Relaxed crystal structures

ThCo5 (P6/mmm), relaxed in PBE:
{"group": "P6/mmm", "cell": {"a": 4.943, "c": 4.018}, "sites": [["Th", "1a", 0, 0, 0], ["Co", "2c", "1/3", "2/3", 0], ["Co", "3g", 0.5, 0, 0.5]]}

ThFe3B2 (P6/mmm), relaxed in r2SCAN:
{"group": "P6/mmm", "cell": {"a": 5.099, "c": 3.266}, "sites": [["Th", "1a", 0, 0, 0], ["B", "2c", "1/3", "2/3", 0], ["Fe", "3g", 0.5, 0, 0.5]]}

ThFe3Al2 (P6/mmm), relaxed in r2SCAN:
{"group": "P6/mmm", "cell": {"a": 5.277, "c": 4.085}, "sites": [["Th", "1a", 0, 0, 0], ["Al", "2c", "1/3", "2/3", 0], ["Fe", "3g", 0.5, 0, 0.5]]}
